Relaxed structures from a DFT study of iPr-amd adsorbed on Si-terminated CoSi2(111)

They can include metastable forms and reference structures, such as a clean host or a free molecule. Learned potentials proposed many of the starting structures, and made any amorphous part.

A slab (C8Co48H17N2Si96), relaxed in rev-vdW-DF2 with the first 72 atoms held:
171
Lattice="13.1029 0 0 -6.5515 11.3475 0 0 0 27.5" pbc="T T F"
Si 4.368 0 6
Si 10.919 0 6
Si 1.092 1.891 6
Si 7.643 1.891 6
Si -2.184 3.783 6
Si 4.368 3.783 6
Si 1.092 5.674 6
Si 7.643 5.674 6
Si -2.184 7.565 6
Si 4.368 7.565 6
Si -5.46 9.456 6
Si 1.092 9.456 6
Co 2.184 0 6.772
Co 8.735 0 6.772
Co -1.092 1.891 6.772
Co 5.46 1.891 6.772
Co 2.184 3.783 6.772
Co 8.735 3.783 6.772
Co -1.092 5.674 6.772
Co 5.459 5.674 6.772
Co -4.368 7.565 6.772
Co 2.184 7.565 6.772
Co -1.092 9.456 6.772
Co 5.459 9.456 6.772
Si 0 0 7.544
Si 6.551 0 7.544
Si 3.276 1.891 7.544
Si 9.827 1.891 7.544
Si 0 3.783 7.544
Si 6.551 3.783 7.544
Si -3.276 5.674 7.544
Si 3.276 5.674 7.544
Si 0 7.565 7.544
Si 6.551 7.565 7.544
Si -3.276 9.456 7.544
Si 3.276 9.456 7.544
Si 2.184 0 9.088
Si 8.735 0 9.088
Si -1.092 1.891 9.088
Si 5.46 1.891 9.088
Si 2.184 3.783 9.088
Si 8.735 3.783 9.088
Si -1.092 5.674 9.088
Si 5.459 5.674 9.088
Si -4.368 7.565 9.088
Si 2.184 7.565 9.088
Si -1.092 9.456 9.088
Si 5.459 9.456 9.088
Co 0 0 9.861
Co 6.551 0 9.861
Co 3.276 1.891 9.861
Co 9.827 1.891 9.861
Co 0 3.783 9.861
Co 6.551 3.783 9.861
Co -3.276 5.674 9.861
Co 3.276 5.674 9.861
Co 0 7.565 9.861
Co 6.551 7.565 9.861
Co -3.276 9.456 9.861
Co 3.276 9.456 9.861
Si 4.368 0 10.633
Si 10.919 0 10.633
Si 1.092 1.891 10.633
Si 7.643 1.891 10.633
Si -2.184 3.783 10.633
Si 4.368 3.783 10.633
Si 1.092 5.674 10.633
Si 7.643 5.674 10.633
Si -2.184 7.565 10.633
Si 4.368 7.565 10.633
Si -5.46 9.456 10.633
Si 1.092 9.456 10.633
Si 3.285 1.902 12.186
Si 9.824 1.883 12.183
Si -0.001 3.777 12.18
Si 6.543 3.784 12.181
Si 3.277 5.673 12.187
Si 9.809 5.676 12.186
Si -0.007 7.565 12.182
Si 6.546 7.565 12.182
Si 3.279 9.444 12.188
Si -3.273 9.46 12.183
Si -0.004 11.343 12.184
Si 6.55 11.345 12.183
Co 4.37 0.006 12.94
Co 1.096 1.887 12.931
Co 7.632 1.888 12.938
Co 10.919 3.78 12.928
Co 1.085 5.671 12.923
Co -2.19 7.566 12.935
Co -5.458 9.456 12.932
Co 1.089 9.454 12.932
Co 4.368 11.339 12.937
Co 4.374 3.796 12.964
Co 7.617 5.68 12.968
Co 4.374 7.553 12.958
Si 2.191 0.005 13.718
Si 5.46 1.899 13.736
Si 12.011 1.885 13.712
Si 2.178 3.783 13.707
Si 8.73 3.781 13.666
Si -1.103 5.675 13.706
Si -4.37 7.569 13.715
Si 2.179 7.56 13.706
Si 5.467 9.449 13.726
Si -1.095 9.458 13.724
Si 2.185 11.339 13.712
Si 5.45 5.674 13.797
Si 1.091 1.873 15.243
Si -2.162 3.772 15.237
Si 1.061 5.667 15.222
Si -5.433 9.489 15.233
Si 1.083 9.458 15.246
Si 4.381 0.011 15.256
Si 7.647 1.866 15.253
Si 4.364 3.788 15.282
Si 7.614 5.674 15.281
Si -2.182 7.575 15.251
Si 4.371 7.571 15.269
Si 4.386 11.33 15.251
Co 8.748 3.765 15.928
Co 2.201 0.004 16.024
Co -1.081 1.877 16.019
Co 5.473 1.904 16.049
Co 2.161 3.758 16.003
Co -1.093 5.673 16.015
Co 2.169 7.565 16.001
Co 8.725 7.563 16.019
Co 5.484 9.433 16.039
Co -1.091 9.461 16.032
Co 2.192 11.333 16.017
Co 5.421 5.677 16.178
Si 9.841 1.881 16.647
Si 3.163 5.649 16.605
Si -3.269 5.665 16.63
Si 6.559 0.002 16.72
Si 3.282 1.89 16.715
Si -0.009 3.78 16.71
Si 6.559 3.78 16.713
Si -0.005 7.561 16.711
Si -3.273 9.453 16.706
Si 3.276 9.453 16.679
Si -6.538 11.337 16.712
Si 6.611 7.609 16.751
N 5.977 6.4 18.066
H 4.151 7.358 18.244
N 7 4.322 18.467
H 7.66 2.388 18.598
C 6.884 5.584 18.8
C 4.879 6.967 18.973
H 9.673 3.883 19.14
H 3.966 4.986 19.155
C 7.591 3.231 19.309
H 5.897 8.876 19.319
H 8.758 5.96 19.737
C 4.212 5.859 19.78
H 7.618 7.307 19.837
H 5.589 2.633 19.921
C 8.993 3.439 19.88
C 7.702 6.219 19.885
C 5.268 8.153 19.859
H 9.394 2.446 20.136
H 4.34 8.679 20.132
H 3.272 6.24 20.207
C 6.567 2.843 20.376
H 4.848 5.523 20.614
H 8.999 4.045 20.796
H 5.762 7.854 20.794
H 6.911 1.933 20.889
H 7.405 5.877 20.89
H 6.447 3.635 21.131

A slab (C8Co48H17N2Si96), relaxed in rev-vdW-DF2 with the first 72 atoms held:
171
Lattice="13.1029 0 0 -6.5515 11.3475 0 0 0 27.5" pbc="T T F"
Si 4.368 0 6
Si 10.919 0 6
Si 1.092 1.891 6
Si 7.643 1.891 6
Si -2.184 3.783 6
Si 4.368 3.783 6
Si 1.092 5.674 6
Si 7.643 5.674 6
Si -2.184 7.565 6
Si 4.368 7.565 6
Si -5.46 9.456 6
Si 1.092 9.456 6
Co 2.184 0 6.772
Co 8.735 0 6.772
Co -1.092 1.891 6.772
Co 5.46 1.891 6.772
Co 2.184 3.783 6.772
Co 8.735 3.783 6.772
Co -1.092 5.674 6.772
Co 5.459 5.674 6.772
Co -4.368 7.565 6.772
Co 2.184 7.565 6.772
Co -1.092 9.456 6.772
Co 5.459 9.456 6.772
Si 0 0 7.544
Si 6.551 0 7.544
Si 3.276 1.891 7.544
Si 9.827 1.891 7.544
Si 0 3.783 7.544
Si 6.551 3.783 7.544
Si -3.276 5.674 7.544
Si 3.276 5.674 7.544
Si 0 7.565 7.544
Si 6.551 7.565 7.544
Si -3.276 9.456 7.544
Si 3.276 9.456 7.544
Si 2.184 0 9.088
Si 8.735 0 9.088
Si -1.092 1.891 9.088
Si 5.46 1.891 9.088
Si 2.184 3.783 9.088
Si 8.735 3.783 9.088
Si -1.092 5.674 9.088
Si 5.459 5.674 9.088
Si -4.368 7.565 9.088
Si 2.184 7.565 9.088
Si -1.092 9.456 9.088
Si 5.459 9.456 9.088
Co 0 0 9.861
Co 6.551 0 9.861
Co 3.276 1.891 9.861
Co 9.827 1.891 9.861
Co 0 3.783 9.861
Co 6.551 3.783 9.861
Co -3.276 5.674 9.861
Co 3.276 5.674 9.861
Co 0 7.565 9.861
Co 6.551 7.565 9.861
Co -3.276 9.456 9.861
Co 3.276 9.456 9.861
Si 4.368 0 10.633
Si 10.919 0 10.633
Si 1.092 1.891 10.633
Si 7.643 1.891 10.633
Si -2.184 3.783 10.633
Si 4.368 3.783 10.633
Si 1.092 5.674 10.633
Si 7.643 5.674 10.633
Si -2.184 7.565 10.633
Si 4.368 7.565 10.633
Si -5.46 9.456 10.633
Si 1.092 9.456 10.633
Si 0 0 12.18
Si 3.292 1.862 12.19
Si 9.829 1.892 12.182
Si 0.003 3.776 12.181
Si 6.553 3.784 12.182
Si -3.261 5.699 12.191
Si 3.277 5.673 12.18
Si 0 7.565 12.181
Si 6.545 7.564 12.181
Si -3.275 9.455 12.182
Si 3.243 9.456 12.19
Si -0.005 11.337 12.176
Co 1.1 1.886 12.932
Co 7.641 1.885 12.932
Co -2.183 3.786 12.93
Co 4.368 3.78 12.928
Co 1.094 5.669 12.922
Co 7.647 5.676 12.93
Co 4.361 7.569 12.932
Co 7.64 9.455 12.923
Co 4.367 11.346 12.927
Co -2.163 7.6 12.978
Co 1.05 9.45 12.988
Co -2.167 11.307 12.99
Si -1.089 1.89 13.711
Si 5.462 1.886 13.685
Si 2.189 3.773 13.706
Si 8.739 3.787 13.701
Si -1.085 5.674 13.707
Si 5.458 5.675 13.711
Si -4.37 7.571 13.708
Si 2.181 7.558 13.709
Si 5.45 9.456 13.706
Si -4.371 11.341 13.71
Si 2.179 11.346 13.686
Si -1.09 9.457 13.869
Si 10.932 0.004 15.237
Si 1.095 1.894 15.246
Si -2.177 3.778 15.24
Si 4.366 3.796 15.238
Si 1.11 5.643 15.219
Si 7.637 5.677 15.241
Si 4.371 7.569 15.245
Si 7.609 9.456 15.219
Si 7.652 1.905 15.251
Si -2.175 7.578 15.293
Si 1.062 9.466 15.321
Si -2.156 11.324 15.324
Co 2.182 0 16.005
Co 8.744 0.006 15.959
Co -1.081 1.892 16.018
Co 5.462 1.901 15.958
Co 2.19 3.78 16.014
Co 8.74 3.79 16.001
Co -1.091 5.667 16.004
Co 5.457 5.683 16.018
Co 2.187 7.562 16.004
Co 8.731 7.562 16.005
Co 5.456 9.46 16.014
Co -1.095 9.44 16.42
Si 0.068 7.46 16.638
Si -3.398 9.462 16.639
Si 3.281 1.902 16.669
Si 9.837 1.896 16.664
Si 0.009 3.785 16.706
Si 6.551 3.794 16.664
Si 3.273 5.672 16.703
Si 9.821 5.661 16.681
Si 6.551 7.573 16.707
Si 3.283 9.465 16.67
Si -6.55 11.344 16.703
Si 6.59 0.056 16.76
H -2.168 7.638 18.248
H 7.566 1.811 18.37
N -1.156 9.408 18.455
N 6.544 0.06 18.565
C -1.822 8.235 19.106
C 7.225 1.205 19.229
C -0.647 10.393 19.189
H 0.079 7.17 19.315
H 9.11 0.129 19.357
H -3.694 9.334 19.398
H 5.367 2.311 19.465
C -0.864 7.307 19.866
H -3.718 7.649 19.944
C -3.096 8.557 19.901
C 8.505 0.81 19.973
C 6.295 2.124 20.026
H -1.334 6.315 19.956
H 9.101 1.717 20.158
H 6.798 3.093 20.171
C -0.816 10.46 20.684
H 8.324 0.334 20.947
H -0.616 7.651 20.88
H -2.903 8.883 20.93
H -1.732 11.024 20.917
H 6.039 1.732 21.018
H -0.903 9.473 21.133
H 0.023 10.975 21.153

A slab (C8Co48H17N2Si96), relaxed in rev-vdW-DF2 with the first 72 atoms held:
171
Lattice="13.1029 0 0 -6.5515 11.3475 0 0 0 27.5" pbc="T T F"
Si 4.368 0 6
Si 10.919 0 6
Si 1.092 1.891 6
Si 7.643 1.891 6
Si -2.184 3.783 6
Si 4.368 3.783 6
Si 1.092 5.674 6
Si 7.643 5.674 6
Si -2.184 7.565 6
Si 4.368 7.565 6
Si -5.46 9.456 6
Si 1.092 9.456 6
Co 2.184 0 6.772
Co 8.735 0 6.772
Co -1.092 1.891 6.772
Co 5.46 1.891 6.772
Co 2.184 3.783 6.772
Co 8.735 3.783 6.772
Co -1.092 5.674 6.772
Co 5.459 5.674 6.772
Co -4.368 7.565 6.772
Co 2.184 7.565 6.772
Co -1.092 9.456 6.772
Co 5.459 9.456 6.772
Si 0 0 7.544
Si 6.551 0 7.544
Si 3.276 1.891 7.544
Si 9.827 1.891 7.544
Si 0 3.783 7.544
Si 6.551 3.783 7.544
Si -3.276 5.674 7.544
Si 3.276 5.674 7.544
Si 0 7.565 7.544
Si 6.551 7.565 7.544
Si -3.276 9.456 7.544
Si 3.276 9.456 7.544
Si 2.184 0 9.088
Si 8.735 0 9.088
Si -1.092 1.891 9.088
Si 5.46 1.891 9.088
Si 2.184 3.783 9.088
Si 8.735 3.783 9.088
Si -1.092 5.674 9.088
Si 5.459 5.674 9.088
Si -4.368 7.565 9.088
Si 2.184 7.565 9.088
Si -1.092 9.456 9.088
Si 5.459 9.456 9.088
Co 0 0 9.861
Co 6.551 0 9.861
Co 3.276 1.891 9.861
Co 9.827 1.891 9.861
Co 0 3.783 9.861
Co 6.551 3.783 9.861
Co -3.276 5.674 9.861
Co 3.276 5.674 9.861
Co 0 7.565 9.861
Co 6.551 7.565 9.861
Co -3.276 9.456 9.861
Co 3.276 9.456 9.861
Si 4.368 0 10.633
Si 10.919 0 10.633
Si 1.092 1.891 10.633
Si 7.643 1.891 10.633
Si -2.184 3.783 10.633
Si 4.368 3.783 10.633
Si 1.092 5.674 10.633
Si 7.643 5.674 10.633
Si -2.184 7.565 10.633
Si 4.368 7.565 10.633
Si -5.46 9.456 10.633
Si 1.092 9.456 10.633
Si 6.563 0.013 12.188
Si 3.271 1.887 12.181
Si 9.819 1.895 12.183
Si -0.023 3.784 12.188
Si 6.552 3.779 12.188
Si 3.268 5.671 12.182
Si 9.824 5.671 12.182
Si 0.006 7.568 12.183
Si 6.556 7.55 12.187
Si -3.274 9.455 12.181
Si 3.273 9.452 12.184
Si 6.546 11.344 12.184
Co 10.907 0.001 12.934
Co 1.085 1.892 12.931
Co 4.36 3.779 12.925
Co 1.086 5.673 12.934
Co -2.178 7.564 12.93
Co 4.366 7.558 12.929
Co -5.458 9.451 12.926
Co 1.096 9.464 12.94
Co -2.179 11.346 12.93
Co 7.652 1.907 12.969
Co 10.891 3.786 12.978
Co 7.65 5.657 12.959
Si 8.736 0.009 13.74
Si 5.456 1.894 13.71
Si 12.001 1.889 13.693
Si 2.171 3.783 13.709
Si -1.094 5.676 13.714
Si 5.456 5.667 13.708
Si -4.359 7.559 13.707
Si 2.181 7.565 13.721
Si 5.461 9.45 13.698
Si -1.082 9.464 13.715
Si -4.368 11.346 13.706
Si 8.727 3.782 13.808
Si 1.095 1.889 15.241
Si 4.335 3.777 15.225
Si -2.151 7.602 15.229
Si 4.36 7.564 15.24
Si -5.439 9.444 15.234
Si -2.184 11.332 15.24
Si 4.366 11.327 15.248
Si 7.655 1.902 15.297
Si 10.884 3.776 15.301
Si 1.094 5.681 15.251
Si 7.648 5.683 15.266
Si 1.11 9.468 15.256
Co 5.44 1.87 16.003
Co 12 1.873 15.972
Co 2.176 3.78 16.019
Co -1.096 5.672 16.015
Co 5.448 5.675 16.004
Co -4.342 7.555 16.01
Co 2.187 7.567 16.029
Co 5.469 9.445 15.993
Co -1.071 9.463 16.022
Co -4.357 11.342 16.009
Co 8.753 0.012 16.057
Co 8.695 3.791 16.197
Si 6.439 3.757 16.614
Si -6.531 11.332 16.616
Si 6.554 0.003 16.708
Si 3.269 1.891 16.707
Si -0.002 3.769 16.661
Si -3.214 5.736 16.715
Si 3.271 5.667 16.71
Si 0.004 7.561 16.704
Si 6.553 7.575 16.661
Si -3.263 9.454 16.701
Si 3.292 9.453 16.707
Si 9.824 1.876 16.817
N 9.232 4.601 18.055
H 7.431 5.616 18.201
N 10.064 2.476 18.632
C 10.071 3.772 18.842
H 4.963 11.326 18.783
C 8.151 5.232 18.943
H 8.976 0.037 19.177
H 7.151 3.305 19.205
H -3.864 7.113 19.194
H -0.571 1.348 19.306
C 11.662 0.731 19.572
H -1.934 5.436 19.601
C 10.409 1.566 19.773
C 7.442 4.187 19.797
C 8.603 6.432 19.777
C -2.159 4.404 19.891
C 9.182 0.689 20.038
H -1.213 3.851 19.971
H 7.702 6.999 20.061
H 8.286 1.296 20.233
H 6.524 4.629 20.21
H 11.883 0.194 20.506
H 10.559 2.212 20.65
H 8.064 3.852 20.642
H 9.118 6.148 20.704
H 9.377 0.057 20.918
H 10.47 4.421 20.886

A slab (C8Co48H17N2Si96), relaxed in rev-vdW-DF2 with the first 72 atoms held:
171
Lattice="13.1029 0 0 -6.5515 11.3475 0 0 0 27.5" pbc="T T F"
Si 4.368 0 6
Si 10.919 0 6
Si 1.092 1.891 6
Si 7.643 1.891 6
Si -2.184 3.783 6
Si 4.368 3.783 6
Si 1.092 5.674 6
Si 7.643 5.674 6
Si -2.184 7.565 6
Si 4.368 7.565 6
Si -5.46 9.456 6
Si 1.092 9.456 6
Co 2.184 0 6.772
Co 8.735 0 6.772
Co -1.092 1.891 6.772
Co 5.46 1.891 6.772
Co 2.184 3.783 6.772
Co 8.735 3.783 6.772
Co -1.092 5.674 6.772
Co 5.459 5.674 6.772
Co -4.368 7.565 6.772
Co 2.184 7.565 6.772
Co -1.092 9.456 6.772
Co 5.459 9.456 6.772
Si 0 0 7.544
Si 6.551 0 7.544
Si 3.276 1.891 7.544
Si 9.827 1.891 7.544
Si 0 3.783 7.544
Si 6.551 3.783 7.544
Si -3.276 5.674 7.544
Si 3.276 5.674 7.544
Si 0 7.565 7.544
Si 6.551 7.565 7.544
Si -3.276 9.456 7.544
Si 3.276 9.456 7.544
Si 2.184 0 9.088
Si 8.735 0 9.088
Si -1.092 1.891 9.088
Si 5.46 1.891 9.088
Si 2.184 3.783 9.088
Si 8.735 3.783 9.088
Si -1.092 5.674 9.088
Si 5.459 5.674 9.088
Si -4.368 7.565 9.088
Si 2.184 7.565 9.088
Si -1.092 9.456 9.088
Si 5.459 9.456 9.088
Co 0 0 9.861
Co 6.551 0 9.861
Co 3.276 1.891 9.861
Co 9.827 1.891 9.861
Co 0 3.783 9.861
Co 6.551 3.783 9.861
Co -3.276 5.674 9.861
Co 3.276 5.674 9.861
Co 0 7.565 9.861
Co 6.551 7.565 9.861
Co -3.276 9.456 9.861
Co 3.276 9.456 9.861
Si 4.368 0 10.633
Si 10.919 0 10.633
Si 1.092 1.891 10.633
Si 7.643 1.891 10.633
Si -2.184 3.783 10.633
Si 4.368 3.783 10.633
Si 1.092 5.674 10.633
Si 7.643 5.674 10.633
Si -2.184 7.565 10.633
Si 4.368 7.565 10.633
Si -5.46 9.456 10.633
Si 1.092 9.456 10.633
Si 3.276 1.886 12.186
Si 9.825 1.873 12.17
Si 0.008 3.78 12.183
Si 6.541 3.779 12.18
Si -3.276 5.682 12.17
Si 3.277 5.674 12.186
Si 0.004 7.572 12.188
Si 6.543 7.573 12.183
Si -3.278 9.447 12.188
Si 3.273 9.458 12.186
Si -0.011 11.329 12.181
Si 6.555 11.334 12.189
Co 1.094 1.886 12.942
Co 7.628 1.864 12.927
Co -2.176 3.777 12.932
Co 4.366 3.781 12.945
Co 1.095 5.674 12.941
Co 7.632 5.689 12.934
Co 4.364 7.57 12.938
Co -2.19 11.337 12.938
Co -2.181 7.565 12.952
Co 7.647 9.441 12.954
Co 1.096 9.465 12.955
Co 4.37 11.341 12.952
Si 8.736 3.774 13.581
Si 8.746 0.01 13.744
Si 5.444 1.882 13.716
Si 12.011 1.886 13.699
Si 2.178 3.78 13.721
Si -1.091 5.672 13.695
Si 5.445 5.679 13.719
Si -4.356 7.551 13.744
Si 2.183 7.571 13.724
Si -1.088 9.459 13.732
Si 5.464 9.451 13.731
Si -4.37 11.337 13.724
Si 7.598 1.864 15.244
Si 10.903 3.782 15.247
Si 1.098 1.876 15.257
Si 4.35 3.785 15.261
Si 1.099 5.691 15.256
Si 7.596 5.708 15.252
Si -2.167 7.582 15.273
Si 4.362 7.578 15.256
Si -5.431 9.411 15.277
Si 1.121 9.505 15.276
Si -2.189 11.338 15.255
Si 4.386 11.332 15.27
Co 8.641 3.785 15.803
Co 5.425 1.878 16.023
Co 11.998 1.884 15.988
Co 2.172 3.782 16.025
Co -1.104 5.678 15.982
Co 5.424 5.689 16.027
Co 2.183 7.591 16.025
Co 5.483 9.439 16.036
Co -1.066 9.475 16.037
Co -4.366 11.321 16.026
Co 8.783 0.08 16.07
Co -4.322 7.49 16.07
Si -0.007 3.782 16.647
Si 6.526 3.784 16.639
Si 0.009 0.003 16.689
Si 6.571 0.021 16.724
Si 3.247 1.883 16.712
Si 3.245 5.681 16.712
Si 6.569 7.547 16.727
Si 0.005 7.56 16.689
Si -3.266 9.437 16.713
Si 3.283 9.474 16.712
Si 9.808 2.109 16.785
Si 9.81 5.461 16.784
H 10.292 0.567 18.493
H -2.774 6.998 18.489
N 9.978 2.583 18.582
N 9.988 4.986 18.581
C 10 3.785 19.202
C 10.156 1.281 19.328
C -2.918 6.287 19.325
H 8.021 0.887 19.368
H 8.055 6.71 19.369
H -0.825 1.657 19.636
H -0.8 5.885 19.628
C 8.89 0.789 20.034
C 8.927 6.796 20.034
C 11.443 1.158 20.149
C -1.628 6.394 20.143
H 11.695 0.09 20.228
H -1.362 7.459 20.222
H -4.038 7.864 20.265
H 2.461 11.067 20.266
C 10.092 3.785 20.707
H 8.668 1.308 20.977
H -1.959 3.778 21.024
H 8.7 6.281 20.977
H 9.605 2.907 21.129
H 9.616 4.67 21.129
H 11.36 1.552 21.17
H -1.713 6 21.164
